Relaxed surfaces of Co4Ni5 (I4/mmm)

Miller indices refer to the conventional cell with roughly a = 7.5 Å, c = 3.5 Å. A slab's termination, or an adsorbate's site, needn't be the most stable one. Unless it was free, the lattice is the bulk crystal's, which may come from another functional.

A (301) slab (24 Co and 30 Ni atoms, net moment 67.6 μB), relaxed in r2SCAN:
54
Lattice="7.3859 0 0 3.6649 6.4125 0 0 0 24.1221" pbc="T T F"
Ni 4.912 1.421 7.038
Ni 3.671 3.56 7.038
Co 6.123 3.553 7.034
Ni 2.448 1.421 7.069
Ni 7.376 1.413 7.063
Co 8.592 3.54 7.094
Ni 4.887 5.703 7.063
Co 7.336 5.703 7.094
Co 9.78 5.675 7.056
Ni 4.919 0.007 9.035
Co 3.711 2.153 9.013
Co 6.137 2.17 9.016
Ni 2.447 4.268 9.035
Co 4.929 4.251 9.016
Co 7.354 4.267 9.002
Ni 2.464 0 9.051
Ni 1.223 2.14 9.051
Ni 11.045 6.409 9.057
Co 4.914 2.852 11.037
Ni 7.385 2.85 11.049
Ni 6.139 4.997 11.049
Co 1.236 0.717 11.093
Co 3.694 0.742 11.053
Ni 6.164 0.727 11.06
Co 2.477 2.838 11.053
Ni 3.689 4.991 11.06
Ni 8.609 4.995 11.052
Co 2.485 1.442 13.029
Ni 4.943 1.432 13.062
Co 7.413 1.417 13.069
Ni 3.696 3.581 13.062
Ni 6.163 3.576 13.07
Ni 8.633 3.575 13.073
Co 4.909 5.733 13.069
Ni 7.387 5.722 13.073
Co 9.858 5.72 13.085
Co 0.01 0.006 15.109
Ni 2.498 0.02 15.071
Ni 1.257 2.159 15.071
Ni 3.726 2.162 15.066
Ni 6.187 2.152 15.087
Ni 4.939 4.304 15.087
Co 7.418 4.304 15.121
Co 9.843 4.32 15.106
Co 8.635 6.402 15.106
Co 7.435 2.869 17.028
Co 6.18 5.032 17.028
Ni 1.273 0.739 17.053
Ni 3.731 0.746 17.059
Ni 6.195 0.739 17.084
Ni 2.499 2.869 17.059
Co 4.991 2.896 17.066
Ni 3.715 5.012 17.084
Co 8.649 5.019 17.088

A (110) slab (8 Co and 10 Ni atoms, net moment 22.6 μB), relaxed in r2SCAN with the first 6 atoms held:
18
Lattice="3.4685 0 0 1.7342 5.2424 0 0 0 22.7483" pbc="T T F"
Ni 0 0 10.496
Ni 1.734 1.756 10.496
Ni 3.468 3.486 10.496
Ni 1.734 0 12.252
Co 3.468 1.764 12.26
Co 1.734 3.478 12.26
Co 1.734 1.72 7.008
Co 3.468 3.522 7.008
Ni 0 0 7.063
Ni 1.734 0 8.745
Co 3.468 1.769 8.707
Co 1.734 3.473 8.707
Ni 0 0 13.985
Co 1.734 1.763 14.034
Co 3.468 3.48 14.034
Ni 1.734 0 15.665
Ni 3.468 1.735 15.7
Ni 1.734 3.507 15.7

A (411) slab (28 Co and 35 Ni atoms, net moment 78.2 μB), relaxed in r2SCAN with the first 21 atoms held:
63
Lattice="7.3859 0 0 1.2778 8.0848 0 0 0 24.6614" pbc="T T F"
Co 2.469 4.12 10.744
Ni 4.943 4.135 10.746
Co 7.417 4.139 10.759
Co 1.252 2.09 11.266
Co 3.69 2.072 11.251
Ni 6.164 2.076 11.264
Ni 0 0 11.803
Ni 2.468 0.005 11.807
Ni 6.195 8.08 11.799
Ni 2.499 6.009 12.342
Co 7.411 5.995 12.34
Co 4.973 6.013 12.356
Co 1.247 3.946 12.847
Ni 3.721 3.95 12.861
Co 6.195 3.964 12.862
Ni 2.474 1.869 13.395
Ni 4.943 1.874 13.4
Ni 7.411 1.879 13.404
Co 4.968 7.869 13.937
Ni 7.442 7.883 13.939
Co 2.53 7.887 13.952
Ni 1.224 2.391 7.124
Ni 3.693 2.387 7.098
Ni 6.156 2.414 7.118
Ni 2.45 0.369 7.573
Co 4.898 0.387 7.576
Co 7.378 0.41 7.635
Co 2.451 6.418 8.102
Ni 4.942 6.407 8.115
Co 7.396 6.403 8.145
Ni 1.245 4.35 8.582
Ni 3.704 4.348 8.59
Ni 6.168 4.354 8.609
Co 4.911 2.25 9.14
Co 2.495 2.276 9.131
Ni 7.392 2.288 9.165
Co 6.138 0.187 9.645
Ni 1.233 0.201 9.682
Co 3.712 0.213 9.655
Ni 1.259 6.203 10.198
Ni 3.718 6.208 10.216
Ni 6.185 6.213 10.212
Ni 1.279 5.82 14.445
Co 6.188 5.824 14.465
Co 3.749 5.851 14.471
Ni 2.504 3.749 14.969
Ni 7.423 3.743 14.982
Ni 4.97 3.752 14.988
Co 1.255 1.648 15.53
Ni 3.732 1.66 15.52
Co 6.217 1.658 15.544
Co 1.306 7.687 16.091
Ni 6.211 7.674 16.077
Co 3.738 7.705 16.179
Ni 7.435 5.613 16.545
Ni 2.517 5.62 16.554
Ni 4.969 5.615 16.565
Co 6.186 3.54 17.05
Ni 1.264 3.571 17.077
Co 3.747 3.561 17.058
Co 4.971 1.484 17.542
Co 7.459 1.523 17.563
Ni 2.525 1.58 17.578

A (211) slab (20 Co and 25 Ni atoms, net moment 55.9 μB), relaxed in r2SCAN:
45
Lattice="5.5218 0 0 -1.634 7.2029 0 0 0 25.22" pbc="T T F"
Ni 0.542 6.443 7.116
Co 1.652 1.652 7.166
Co 1.112 4.057 7.156
Ni -0.534 2.401 7.825
Ni 4.422 4.79 7.817
Ni 3.884 7.196 7.842
Ni 3.344 0.756 8.597
Co 2.795 3.16 8.581
Co 2.224 5.566 8.601
Ni 1.117 1.501 9.428
Co 0.577 3.927 9.398
Co 0.025 6.276 9.394
Ni 4.427 2.256 10.229
Ni 3.879 4.661 10.218
Ni 3.342 7.053 10.236
Co 2.758 0.587 11.011
Ni 2.216 3.007 11.002
Co 1.665 5.421 10.99
Co 0.581 1.355 11.836
Ni 0.033 3.764 11.817
Co -0.499 6.179 11.801
Ni 3.886 2.11 12.612
Ni 3.343 4.516 12.61
Ni 2.8 6.923 12.608
Co 2.218 0.475 13.384
Co 1.664 2.854 13.419
Ni 1.132 5.268 13.403
Co 0.04 1.243 14.209
Co -0.501 3.611 14.23
Ni -1.052 6.025 14.218
Ni 3.345 1.98 14.984
Ni 2.807 4.372 15.002
Ni 2.259 6.777 14.991
Ni 1.682 0.329 15.792
Co 1.14 2.757 15.826
Co 0.587 5.106 15.822
Ni 4.976 1.074 16.623
Co 4.462 3.467 16.619
Co 3.891 5.872 16.639
Ni 2.802 1.836 17.378
Ni 2.264 4.243 17.403
Ni 1.699 6.632 17.395
Co 1.146 0.178 18.054
Ni 0.623 2.589 18.104
Co 0.052 4.976 18.064

A (411) slab (28 Co and 35 Ni atoms, net moment 78.3 μB), relaxed in r2SCAN:
63
Lattice="7.3859 0 0 1.2778 8.0848 0 0 0 24.7034" pbc="T T F"
Ni 1.206 0.146 7.143
Co 3.685 0.184 7.137
Co 6.161 0.162 7.153
Ni 1.266 6.196 7.615
Ni 3.72 6.205 7.621
Ni 6.185 6.219 7.599
Co 7.382 4.142 8.131
Ni 4.942 4.155 8.117
Co 2.484 4.154 8.163
Co 1.222 2.083 8.556
Co 3.665 2.108 8.556
Ni 6.153 2.086 8.579
Ni 0.001 0.006 9.195
Ni 2.467 0.011 9.186
Ni 4.912 0.026 9.182
Ni 2.502 6.007 9.732
Co 4.984 5.998 9.707
Co 7.408 5.977 9.699
Co 1.247 3.942 10.177
Ni 3.724 3.946 10.226
Co 6.199 3.968 10.206
Ni 2.477 1.873 10.719
Ni 4.937 1.882 10.744
Ni 7.41 1.884 10.731
Co 2.527 7.9 11.319
Co 4.977 7.862 11.293
Ni 7.44 7.887 11.298
Ni 1.278 5.822 11.829
Co 3.758 5.833 11.828
Co 6.193 5.816 11.816
Ni 7.417 3.742 12.34
Ni 2.499 3.748 12.352
Ni 4.968 3.755 12.364
Co 1.241 1.664 12.875
Ni 3.721 1.674 12.875
Co 6.191 1.681 12.887
Co 1.3 7.72 13.41
Co 3.75 7.682 13.384
Ni 6.223 7.695 13.406
Ni 2.522 5.624 13.984
Ni 4.975 5.612 13.973
Ni 7.448 5.615 13.96
Co 6.186 3.529 14.498
Ni 1.275 3.55 14.478
Co 3.751 3.555 14.526
Ni 2.496 1.489 14.972
Co 4.977 1.52 15.004
Co 7.401 1.499 14.996
Ni 2.532 7.486 15.517
Ni 4.997 7.491 15.508
Ni 7.472 7.471 15.521
Co 1.333 5.389 16.148
Co 3.776 5.413 16.147
Ni 6.232 5.411 16.124
Co 2.514 3.342 16.54
Ni 7.442 3.342 16.586
Co 5.003 3.355 16.573
Ni 1.279 1.292 17.083
Ni 3.733 1.301 17.089
Ni 6.199 1.277 17.104
Co 1.313 7.312 17.567
Co 6.223 7.334 17.55
Ni 3.793 7.351 17.56

A (101) slab (16 Co and 20 Ni atoms, net moment 45.3 μB), relaxed in r2SCAN with the first 12 atoms held:
36
Lattice="5.5218 0 0 0.5447 5.4949 0 0 0 25.5422" pbc="T T F"
Co 0.586 0.53 11.209
Ni 4.432 2.339 11.196
Ni 2.765 4.18 11.196
Ni 3.888 0.196 12.249
Co 2.213 2.004 12.236
Ni 0.578 3.85 12.249
Co 5.563 1.672 13.293
Ni 3.888 3.521 13.293
Co 2.213 5.371 13.293
Ni 3.343 1.352 14.338
Ni 1.676 3.193 14.338
Co 5.563 5.039 14.351
Co 3.865 1.839 7.129
Co 2.212 3.665 7.129
Ni 6.052 5.482 7.132
Co 1.657 1.501 7.965
Ni 5.523 3.326 8.021
Ni 3.855 5.168 8.021
Ni 4.985 1.192 9.121
Co 3.311 2.999 9.108
Ni 1.678 4.843 9.121
Co 2.753 0.863 10.131
Co 1.13 2.655 10.131
Ni 4.975 4.506 10.152
Co 1.128 1.022 15.393
Ni 5.01 2.87 15.408
Ni 3.35 4.703 15.408
Co 4.469 0.686 16.426
Ni 2.784 2.522 16.417
Co 1.124 4.38 16.426
Ni 2.265 0.377 17.525
Ni 0.598 2.217 17.525
Co 4.469 4.048 17.528
Co 0.054 0.049 18.392
Ni 3.921 1.896 18.423
Ni 2.274 3.715 18.423

A (100) slab (12 Co and 15 Ni atoms, net moment 34 μB), relaxed in r2SCAN:
27
Lattice="3.4685 0 0 0 7.4139 0 0 0 23.9179" pbc="T T F"
Ni 0 2.469 7.097
Ni 0 4.945 7.097
Co 0 0 7.16
Co 1.734 1.244 8.2
Ni 1.734 3.707 8.224
Co 1.734 6.169 8.2
Co 0 0 9.471
Ni 0 2.468 9.509
Ni 0 4.946 9.509
Ni 1.734 1.238 10.716
Co 1.734 3.707 10.748
Ni 1.734 6.176 10.716
Ni 0 0 11.959
Co 0 2.491 11.959
Co 0 4.923 11.959
Ni 1.734 1.238 13.202
Co 1.734 3.707 13.17
Ni 1.734 6.176 13.202
Co 0 0 14.447
Ni 0 2.468 14.409
Ni 0 4.946 14.409
Co 1.734 1.244 15.718
Ni 1.734 3.707 15.694
Co 1.734 6.169 15.718
Co 0 0 16.758
Ni 0 2.469 16.821
Ni 0 4.945 16.821

A (001) slab (24 Co and 30 Ni atoms, net moment 68.4 μB), relaxed in r2SCAN:
54
Lattice="7.4139 0 0 0 7.4139 0 0 0 22.6912" pbc="T T F"
Co 2.45 0 7.021
Co 4.964 0 7.021
Co 0 2.45 7.021
Co 0 4.964 7.021
Ni 0 0 7.101
Ni 2.472 2.472 7.058
Ni 4.942 2.472 7.058
Ni 2.472 4.942 7.058
Ni 4.942 4.942 7.058
Ni 1.245 1.245 8.738
Co 3.707 1.224 8.708
Ni 6.169 1.245 8.738
Co 1.224 3.707 8.708
Ni 3.707 3.707 8.747
Co 6.19 3.707 8.708
Ni 1.245 6.169 8.738
Co 3.707 6.19 8.708
Ni 6.169 6.169 8.738
Ni 0 0 10.481
Co 2.494 0 10.483
Co 4.92 0 10.483
Co 0 2.494 10.483
Ni 2.467 2.467 10.484
Ni 4.947 2.467 10.484
Co 0 4.92 10.483
Ni 2.467 4.947 10.484
Ni 4.947 4.947 10.484
Ni 1.24 1.24 12.207
Co 3.707 1.213 12.209
Ni 6.174 1.24 12.207
Co 1.213 3.707 12.209
Ni 3.707 3.707 12.21
Co 6.201 3.707 12.209
Ni 1.24 6.174 12.207
Co 3.707 6.201 12.209
Ni 6.174 6.174 12.207
Ni 0 0 13.944
Co 2.483 0 13.983
Co 4.931 0 13.983
Co 0 2.483 13.983
Ni 2.462 2.462 13.953
Ni 4.952 2.462 13.953
Co 0 4.931 13.983
Ni 2.462 4.952 13.953
Ni 4.952 4.952 13.953
Ni 1.235 1.235 15.633
Ni 6.179 1.235 15.633
Ni 3.707 3.707 15.59
Ni 1.235 6.179 15.633
Ni 6.179 6.179 15.633
Co 3.707 1.257 15.67
Co 1.257 3.707 15.67
Co 6.157 3.707 15.67
Co 3.707 6.157 15.67

A (101) slab (16 Co and 20 Ni atoms, net moment 45 μB), relaxed in r2SCAN:
36
Lattice="5.5218 0 0 0.5447 5.4949 0 0 0 25.5596" pbc="T T F"
Ni 2.19 0.325 7.118
Ni 0.54 2.147 7.118
Co 4.395 3.98 7.163
Co 3.846 1.822 8
Co 2.192 3.648 8
Ni 6.063 5.491 8.047
Co 1.683 1.524 9.111
Ni 5.544 3.337 9.135
Ni 3.868 5.187 9.135
Co 3.292 2.981 10.13
Ni 4.977 1.182 10.16
Ni 1.667 4.836 10.16
Co 2.763 0.862 11.217
Co 1.131 2.665 11.217
Ni 4.978 4.509 11.212
Ni 4.431 2.341 12.247
Ni 2.767 4.179 12.247
Co 0.587 0.532 12.257
Ni 3.889 0.194 13.312
Co 2.212 2.003 13.302
Ni 0.576 3.851 13.312
Co 5.557 1.672 14.343
Ni 3.887 3.521 14.348
Co 2.212 5.365 14.343
Ni 3.344 1.352 15.399
Ni 1.676 3.194 15.399
Co 5.573 5.048 15.429
Co 1.116 1.011 16.449
Ni 4.997 2.842 16.425
Ni 3.321 4.693 16.425
Ni 2.802 2.538 17.513
Co 4.474 0.713 17.559
Co 1.151 4.382 17.559
Ni 2.259 0.388 18.441
Ni 0.609 2.21 18.441
Co 4.47 4.049 18.397

A (321) slab (24 Co and 30 Ni atoms, net moment 67.8 μB), relaxed in r2SCAN with the first 21 atoms held:
54
Lattice="5.5218 0 0 -2.7234 9.7599 0 0 0 24.6156" pbc="T T F"
Ni 3.343 5.555 10.548
Co 0.579 8.813 10.531
Co 0.586 2.297 10.565
Ni 3.888 3.223 11.145
Ni 1.131 6.479 11.136
Co -1.593 9.748 11.126
Ni 4.432 0.905 11.719
Co 1.668 4.14 11.738
Ni -1.056 7.409 11.728
Co 2.213 1.831 12.299
Co -0.504 5.075 12.333
Ni 2.254 8.333 12.316
Co 0.041 2.766 12.895
Ni 2.798 6.001 12.914
Ni 0.041 9.256 12.904
Ni 0.578 0.427 13.497
Ni 3.343 3.683 13.488
Co 0.579 6.918 13.507
Ni 3.888 1.351 14.085
Co 1.123 4.608 14.068
Co -1.593 7.853 14.102
Ni 2.792 9.747 7.144
Co 0.037 6.512 7.17
Ni 3.318 7.403 7.647
Ni 3.315 0.898 7.689
Co 0.569 4.177 7.732
Ni 1.125 1.843 8.213
Ni 3.909 5.102 8.198
Co 1.142 8.386 8.19
Co 1.696 6.022 8.739
Co -1.028 9.234 8.719
Ni 4.439 2.775 8.768
Ni 2.263 3.698 9.336
Ni 4.997 0.469 9.388
Co -0.505 6.968 9.356
Co 2.749 1.367 9.958
Ni 0.033 4.624 9.973
Ni 2.797 7.888 9.965
Ni 1.676 2.277 14.654
Co -1.042 5.552 14.671
Ni 1.717 8.768 14.667
Ni -0.56 3.213 15.301
Ni 2.214 6.437 15.284
Co -0.502 9.672 15.27
Ni 2.771 4.129 15.846
Co 0.028 0.89 15.877
Co 0.079 7.423 15.979
Ni 3.312 1.821 16.433
Ni 0.581 5.059 16.399
Co -2.18 8.23 16.418
Co 1.133 2.716 16.9
Ni -1.604 5.952 16.921
Ni 1.218 9.326 16.942
Co 1.67 0.354 17.442

A (321) slab (24 Co and 30 Ni atoms, net moment 67.8 μB), relaxed in r2SCAN:
54
Lattice="5.5218 0 0 -2.7234 9.7599 0 0 0 24.0583" pbc="T T F"
Ni 2.727 0.511 7.123
Ni -0.025 3.774 7.146
Co 2.743 6.978 7.154
Ni 0.535 1.432 7.67
Co 3.323 4.688 7.672
Co 0.576 7.99 7.656
Ni 3.866 2.355 8.199
Co 1.12 5.61 8.163
Ni -1.633 8.855 8.172
Co 4.412 0.023 8.735
Ni -1.063 6.514 8.718
Ni 1.672 3.269 8.765
Co 2.222 0.963 9.368
Ni -0.541 4.208 9.394
Co 2.226 7.473 9.35
Co 0.049 8.399 9.94
Ni -0.002 1.873 9.992
Ni 2.76 5.127 9.973
Co 3.3 2.774 10.57
Ni 0.579 6.063 10.556
Ni -2.178 9.318 10.56
Co 3.84 0.47 11.114
Ni -1.623 6.988 11.134
Co 1.137 3.717 11.157
Co 1.666 1.411 11.737
Ni -1.083 4.653 11.743
Ni 1.676 7.906 11.727
Ni -0.551 2.33 12.315
Co 2.222 5.571 12.321
Ni -0.511 8.837 12.332
Co 2.751 3.266 12.902
Co 0.048 6.512 12.944
Ni 2.787 9.754 12.924
Ni 3.309 0.919 13.502
Co 0.588 4.208 13.489
Ni 3.343 7.424 13.498
Ni 1.128 1.855 14.085
Ni 3.889 5.109 14.066
Co 1.115 8.343 14.119
Ni 4.429 2.775 14.664
Co 1.666 6.02 14.69
Co -1.062 9.269 14.708
Ni 4.951 0.468 15.34
Ni 2.216 3.713 15.293
Co -0.524 6.959 15.323
Co 2.767 1.372 15.895
Ni 0.022 4.628 15.86
Ni 2.797 7.887 15.886
Co 0.564 2.294 16.386
Ni 3.353 5.55 16.388
Co 0.588 8.752 16.402
Co 1.145 0.005 16.905
Ni 3.913 3.208 16.912
Ni 1.161 6.471 16.935

A (510) slab (32 Co and 40 Ni atoms, net moment 90.5 μB), relaxed in r2SCAN with the first 27 atoms held:
72
Lattice="3.4685 0 0 1.7342 18.9018 0 0 0 26.5745" pbc="T T F"
Co 1.734 16.455 11.344
Co 1.734 3.873 11.372
Ni 3.468 10.17 11.354
Ni 0 0 11.833
Ni 1.734 6.296 11.826
Ni 3.468 12.606 11.841
Co 3.468 2.447 12.323
Ni 1.734 8.731 12.313
Co 3.468 15.029 12.295
Co 3.468 4.823 12.798
Co 1.734 11.143 12.826
Ni 3.468 17.44 12.808
Ni 1.734 0.974 13.295
Ni 3.468 7.27 13.287
Ni 1.734 13.566 13.28
Co 1.734 3.397 13.749
Co 3.468 9.717 13.777
Ni 1.734 16.001 13.767
Ni 1.734 5.808 14.262
Co 3.468 12.093 14.252
Co 1.734 18.412 14.28
Ni 3.468 1.934 14.734
Ni 1.734 8.244 14.749
Ni 3.468 14.54 14.741
Ni 3.468 4.369 15.221
Co 1.734 10.667 15.203
Co 3.468 16.986 15.231
Co 3.468 1.029 7.122
Ni 3.468 3.394 7.56
Ni 3.468 5.807 8.039
Co 3.468 18.404 8.011
Co 1.734 1.931 8.405
Ni 1.734 14.539 8.531
Co 3.468 8.222 8.579
Ni 1.734 4.368 8.908
Ni 1.734 16.953 8.944
Ni 3.468 10.655 8.986
Co 3.468 0.475 9.391
Co 1.734 6.792 9.354
Ni 3.468 13.082 9.441
Co 1.734 9.231 9.837
Co 3.468 15.503 9.826
Ni 3.468 2.9 9.927
Ni 1.734 11.636 10.342
Ni 3.468 5.333 10.404
Ni 3.468 17.911 10.378
Co 3.468 7.76 10.847
Co 1.734 14.055 10.841
Ni 1.734 1.452 10.865
Co 1.734 0.506 15.736
Co 3.468 6.78 15.726
Ni 1.734 13.09 15.713
Ni 1.734 2.911 16.231
Ni 3.468 9.208 16.171
Ni 1.734 15.524 16.201
Ni 3.468 11.641 16.649
Co 1.734 5.309 16.737
Co 1.734 17.97 16.671
Ni 3.468 1.464 17.149
Co 1.734 7.748 17.218
Co 3.468 14.066 17.2
Ni 3.468 3.891 17.588
Ni 1.734 10.166 17.665
Ni 3.468 16.482 17.667
Co 3.468 6.321 17.995
Ni 3.468 18.871 18.08
Co 1.734 12.584 18.166
Ni 3.468 8.728 18.534
Co 1.734 15.033 18.602
Ni 3.468 11.137 19.017
Ni 1.734 17.43 18.983
Co 3.468 13.497 19.451

A (310) slab (20 Co and 25 Ni atoms, net moment 56.4 μB), relaxed in r2SCAN with the first 18 atoms held:
45
Lattice="3.4685 0 0 1.7342 11.7224 0 0 0 25.7198" pbc="T T F"
Ni 3.468 3.916 10.913
Ni 1.734 7.819 10.926
Co 3.468 11.7 10.91
Ni 1.734 2.344 11.699
Co 3.468 6.244 11.722
Co 1.734 10.167 11.676
Ni 3.468 0.773 12.484
Co 1.734 4.712 12.488
Ni 3.468 8.592 12.472
Ni 3.468 3.13 13.27
Co 1.734 7.011 13.254
Ni 3.468 10.949 13.258
Co 3.468 5.478 14.021
Ni 1.734 9.378 14.043
Co 1.734 1.555 14.066
Co 3.468 0.023 14.832
Ni 1.734 3.903 14.817
Ni 3.468 7.807 14.829
Ni 3.468 0.006 7.132
Co 1.734 3.968 7.153
Co 3.468 2.34 7.811
Ni 1.734 6.255 7.868
Ni 3.468 10.189 7.851
Co 3.468 4.711 8.541
Ni 1.734 0.786 8.556
Ni 1.734 8.591 8.59
Co 1.734 3.124 9.318
Ni 3.468 7.038 9.33
Co 1.734 10.909 9.359
Ni 3.468 1.554 10.13
Co 3.468 9.365 10.11
Ni 1.734 5.463 10.162
Co 3.468 2.336 15.629
Ni 1.734 6.257 15.579
Ni 3.468 10.175 15.61
Ni 3.468 4.68 16.414
Co 1.734 8.596 16.409
Co 1.734 0.769 16.466
Ni 1.734 3.13 17.135
Co 3.468 7.03 17.209
Ni 1.734 10.945 17.15
Ni 3.468 1.571 17.862
Ni 1.734 5.466 17.873
Co 3.468 9.389 17.895
Co 1.734 7.756 18.592

A (210) slab (28 Co and 35 Ni atoms, net moment 79.1 μB), relaxed in r2SCAN with the first 26 atoms held:
63
Lattice="3.4685 0 0 0 16.5779 0 0 0 26.153" pbc="T T F"
Ni 1.734 1.666 10.854
Co 1.734 7.205 10.868
Ni 0 0 11.409
Ni 0 5.529 11.418
Ni 0 11.049 11.401
Co 1.734 3.858 11.983
Co 1.734 9.373 11.951
Ni 1.734 14.912 11.965
Co 0 2.232 12.525
Co 0 7.747 12.493
Ni 0 13.271 12.512
Ni 1.734 0.555 13.076
Ni 1.734 6.076 13.059
Ni 1.734 11.605 13.067
Co 0 4.399 13.609
Ni 0 9.938 13.623
Co 0 15.462 13.641
Co 1.734 2.774 14.151
Ni 1.734 8.298 14.17
Co 1.734 13.836 14.183
Ni 0 1.102 14.717
Ni 0 6.631 14.725
Ni 0 12.16 14.734
Ni 1.734 4.965 15.281
Co 1.734 10.489 15.299
Co 1.734 16.004 15.267
Co 0 2.264 7.14
Co 1.734 0.537 7.603
Ni 0 4.427 8.177
Ni 0 9.921 8.206
Ni 0 15.49 8.157
Co 1.734 2.788 8.611
Ni 1.734 8.306 8.718
Co 1.734 13.843 8.651
Co 0 1.121 9.181
Ni 0 6.636 9.232
Co 0 12.156 9.175
Ni 1.734 4.994 9.734
Ni 1.734 10.512 9.727
Ni 1.734 16.021 9.76
Ni 0 3.313 10.332
Co 0 8.826 10.305
Co 0 14.338 10.289
Co 1.734 12.715 10.797
Ni 0 3.323 15.802
Co 0 8.868 15.833
Co 0 14.379 15.862
Ni 1.734 1.644 16.401
Ni 1.734 7.198 16.385
Ni 1.734 12.711 16.37
Ni 0 0.004 16.9
Co 0 5.522 16.954
Co 0 11.042 16.956
Ni 1.734 14.907 17.432
Co 1.734 3.852 17.525
Co 1.734 9.38 17.552
Ni 0 2.213 17.958
Ni 0 7.743 18.014
Ni 0 13.232 17.965
Co 1.734 6.095 18.533
Ni 1.734 11.594 18.533
Co 0 4.381 18.994
Ni 0 9.956 19.044
